Relaxed surfaces of LaMoO4Cl (Pc)

Miller indices refer to the conventional cell with roughly a = 9.6 Å, b = 5.8 Å, c = 8.1 Å, beta = 90.0°. A slab's termination, or an adsorbate's site, needn't be the most stable one. Unless it was free, the lattice is the bulk crystal's, which may come from another functional.

A (100) slab (4 Cl, 4 La, 4 Mo and 16 O atoms), relaxed in r2SCAN with the first 12 atoms held:
28
Lattice="5.8371 0 0 0 8.021 0 0 0 25.7119" pbc="T T F"
O 0.374 2.003 10.119
O 5.463 6.013 10.119
Mo 0.013 0.274 10.238
Mo 5.824 4.285 10.238
O 2.975 1.94 11.26
O 2.862 5.95 11.26
O 0.095 3.974 11.952
O 5.742 7.985 11.952
Mo 2.956 2.27 12.974
Mo 2.881 6.28 12.974
O 3.304 4.001 13.087
O 2.533 8.012 13.087
Cl 3.028 3.996 6.725
Cl 2.824 8.006 6.725
La 2.662 2.001 8.787
La 3.175 6.011 8.787
O 4.299 0.194 9.333
O 1.539 4.203 9.329
O 4.344 3.725 9.404
O 1.495 7.737 9.399
O 1.364 2.196 13.802
O 4.475 6.206 13.802
O 4.395 1.72 13.892
O 1.446 5.73 13.892
La 5.586 4.009 14.422
La 0.252 8.018 14.424
Cl 0.05 2.008 16.487
Cl 5.791 6.019 16.488

A (100) slab (4 Cl, 4 La, 4 Mo and 16 O atoms), relaxed in r2SCAN with the first 8 atoms held:
28
Lattice="5.8371 0 0 0 8.021 0 0 0 25.7119" pbc="T T F"
Cl 3.028 3.996 6.724
Cl 2.824 8.006 6.724
La 2.662 2.001 8.787
La 3.175 6.011 8.786
O 4.299 0.194 9.333
O 1.539 4.203 9.329
O 4.344 3.725 9.403
O 1.495 7.737 9.399
O 0.402 2.01 10.032
O 5.438 6.02 10.031
Mo 0.017 0.282 10.229
Mo 5.823 4.293 10.23
O 3.001 1.931 11.269
O 2.836 5.942 11.268
O 0.103 3.993 11.945
O 5.74 8.002 11.944
Mo 2.961 2.254 12.982
Mo 2.878 6.265 12.982
O 3.348 3.982 13.18
O 2.493 7.992 13.182
O 1.351 2.199 13.773
O 4.49 6.209 13.77
O 4.385 1.676 13.899
O 1.456 5.686 13.901
La 5.584 3.994 14.43
La 0.256 8.003 14.43
Cl 0.076 1.993 16.488
Cl 5.761 6.004 16.489

A (100) slab with CO added as an adsorbate (1 C, 4 Cl, 4 La, 4 Mo and 17 O atoms), relaxed in r2SCAN with the first 8 atoms held:
30
Lattice="5.8371 0 0 0 8.021 0 0 0 25.7119" pbc="T T F"
Cl 3.028 3.996 6.724
Cl 2.824 8.006 6.724
La 2.662 2.001 8.787
La 3.175 6.011 8.786
O 4.299 0.194 9.333
O 1.539 4.203 9.329
O 4.344 3.725 9.403
O 1.495 7.737 9.399
O 0.402 2.007 10.043
O 5.441 6.023 10.021
Mo 0.016 0.279 10.23
Mo 5.821 4.296 10.23
O 3.015 1.907 11.271
O 2.866 5.972 11.271
O 0.092 4.004 11.944
O 5.732 7.991 11.946
Mo 2.964 2.258 12.979
Mo 2.884 6.266 12.99
O 3.347 3.987 13.136
O 2.502 7.996 13.204
O 1.345 2.211 13.746
O 4.474 6.203 13.835
O 4.381 1.699 13.934
O 1.443 5.682 13.863
La 5.555 3.994 14.45
La 0.263 8.011 14.411
Cl 0.214 1.971 16.507
Cl 0.112 6.037 16.515
C 3.536 3.974 16.593
O 3.025 3.994 17.592

A (100) slab with H2O added as an adsorbate (4 Cl, 2 H, 4 La, 4 Mo and 17 O atoms), relaxed in r2SCAN with the first 8 atoms held:
31
Lattice="5.8371 0 0 0 8.021 0 0 0 25.7119" pbc="T T F"
Cl 0.05 2.008 6.726
Cl 5.791 6.019 6.724
La 5.586 4.009 8.79
La 0.252 8.018 8.788
O 4.395 1.72 9.32
O 1.446 5.73 9.32
O 1.364 2.196 9.41
O 4.475 6.206 9.411
O 3.326 4.002 10.023
O 2.499 8.016 10.064
Mo 2.96 2.274 10.227
Mo 2.882 6.283 10.236
O 5.646 0.072 11.263
O 0.098 3.949 11.272
O 3.003 1.965 11.95
O 2.871 5.933 11.94
Mo 0.005 0.295 12.981
Mo 5.821 4.32 12.975
O 5.429 6.046 13.073
O 0.402 2.019 13.231
O 1.539 7.719 13.648
O 4.346 3.757 13.833
O 1.548 4.251 13.857
O 4.331 0.214 13.991
La 2.646 2.023 14.384
La 3.229 6.022 14.462
O 5.309 6.052 16.056
H 0.121 6.736 16.29
Cl 2.927 3.938 16.543
Cl 2.266 7.986 16.474
H 5.221 5.476 16.824

A (100) slab with H2O added as an adsorbate (4 Cl, 2 H, 4 La, 4 Mo and 17 O atoms), relaxed in r2SCAN with the first 8 atoms held:
31
Lattice="5.8371 0 0 0 8.021 0 0 0 25.7119" pbc="T T F"
Cl 3.028 3.996 6.724
Cl 2.824 8.006 6.724
La 2.662 2.001 8.787
La 3.175 6.011 8.786
O 4.299 0.194 9.333
O 1.539 4.203 9.329
O 4.344 3.725 9.403
O 1.495 7.737 9.399
O 0.405 2.006 10.021
O 5.423 6.021 10.058
Mo 0.027 0.279 10.226
Mo 5.816 4.29 10.234
O 3.016 1.908 11.272
O 2.738 6.048 11.266
O 0.022 3.947 11.939
O 0.026 7.995 11.949
Mo 2.912 2.28 12.976
Mo 2.93 6.279 12.983
O 2.532 4.008 13.082
O 3.315 8.004 13.238
O 4.466 5.689 13.652
O 1.437 1.724 13.842
O 4.485 2.214 13.84
O 1.413 6.198 13.984
La 5.569 8.011 14.387
La 0.324 3.987 14.465
O 2.4 4.011 16.062
H 3.055 4.692 16.289
Cl 5.831 1.904 16.545
Cl 5.197 5.947 16.479
H 2.307 3.445 16.837
